Relaxed surfaces of AgSbSe (P21/c)

Miller indices refer to the conventional cell with roughly a = 8.2 Å, b = 4.3 Å, c = 8.5 Å, beta = 92.1°. A slab's termination, or an adsorbate's site, needn't be the most stable one. Unless it was free, the lattice is the bulk crystal's, which may come from another functional.

A (001) slab (8 Ag, 8 Sb and 8 Se atoms), relaxed in r2SCAN+rVV10:
24
Lattice="4.2858 0 0 0 8.1544 0 0 0 30.1588" pbc="T T F"
Sb 3.48 4.314 7.314
Se 0.004 1.836 7.483
Ag 2.416 0.544 8.502
Sb 1.302 4.377 9.248
Se 1.468 6.894 9.985
Ag 0.374 1.57 10.242
Ag 3.546 7.171 11.603
Sb 3.178 4.122 11.893
Se 2.468 1.563 12.008
Sb 1.033 4.245 13.826
Se 0.44 6.809 13.955
Ag 1.539 1.226 14.458
Ag 2.747 6.928 15.701
Se 3.846 1.346 16.204
Sb 3.253 3.909 16.333
Se 1.818 6.591 18.151
Sb 1.108 4.033 18.265
Ag 0.74 0.984 18.556
Ag 3.912 6.584 19.917
Se 2.818 1.261 20.173
Sb 2.984 3.778 20.91
Ag 1.87 7.61 21.656
Se 4.281 6.319 22.675
Sb 0.806 3.841 22.845

A (100) slab (8 Ag, 8 Sb and 8 Se atoms), relaxed in r2SCAN+rVV10:
24
Lattice="4.2858 0 0 0 8.5289 0 0 0 28.3472" pbc="T T F"
Se 2.522 2.565 7.318
Se 3.907 6.829 7.318
Ag 1.322 0.258 7.374
Ag 0.821 4.523 7.374
Sb 3.135 2.842 9.865
Sb 3.294 7.106 9.865
Sb 0.996 0.968 10.232
Sb 1.147 5.232 10.232
Se 0.363 1.187 12.779
Se 1.78 5.451 12.779
Ag 3.65 3.606 12.979
Ag 2.778 7.871 12.979
Ag 1.507 0.658 15.368
Ag 0.636 4.923 15.368
Se 2.506 3.078 15.568
Se 3.923 7.342 15.568
Sb 3.139 3.296 18.115
Sb 3.29 7.561 18.115
Sb 0.992 1.423 18.482
Sb 1.151 5.687 18.482
Se 0.379 1.699 21.029
Ag 3.465 4.006 20.973
Se 1.764 5.964 21.029
Ag 2.964 8.271 20.973

A (110) slab (12 Ag, 12 Sb and 12 Se atoms), relaxed in r2SCAN+rVV10 with the first 14 atoms held:
36
Lattice="8.5289 0 0 0.3294 9.2062 0 0 0 25.7614" pbc="T T F"
Ag 0.691 2.329 10.993
Ag 8.168 8.872 10.975
Ag 4.955 2.742 11.779
Sb 7.516 5.99 11.921
Sb 3.251 6.047 12.03
Se 5.734 9.15 12.001
Se 7.389 3.43 12.588
Se 1.14 0.56 13.173
Sb 5.607 7.149 13.732
Se 3.124 4.047 13.76
Sb 1.343 7.207 13.841
Ag 3.574 1.248 13.983
Ag 7.838 1.661 14.768
Ag 0.691 4.324 14.786
Sb 7.657 4.336 7.762
Se 5.195 7.343 7.932
Sb 3.279 3.899 8.058
Ag 7.543 8.032 8.392
Se 8.07 1.879 8.537
Se 1.424 7.765 9.212
Ag 5.734 1.247 9.332
Sb 5.462 5.215 9.411
Sb 1.203 5.172 9.653
Se 3.237 2.071 9.921
Ag 3.966 8.493 10.002
Se 5.292 1.919 15.841
Ag 4.892 4.704 15.76
Sb 7.656 8.024 16.108
Ag 2.795 2.743 16.429
Sb 3.396 7.982 16.351
Se 7.434 5.432 16.549
Se 0.459 2.111 17.224
Ag 1.315 5.164 17.37
Sb 5.25 0.091 17.703
Se 3.664 5.854 17.829
Sb 1.201 8.861 17.999
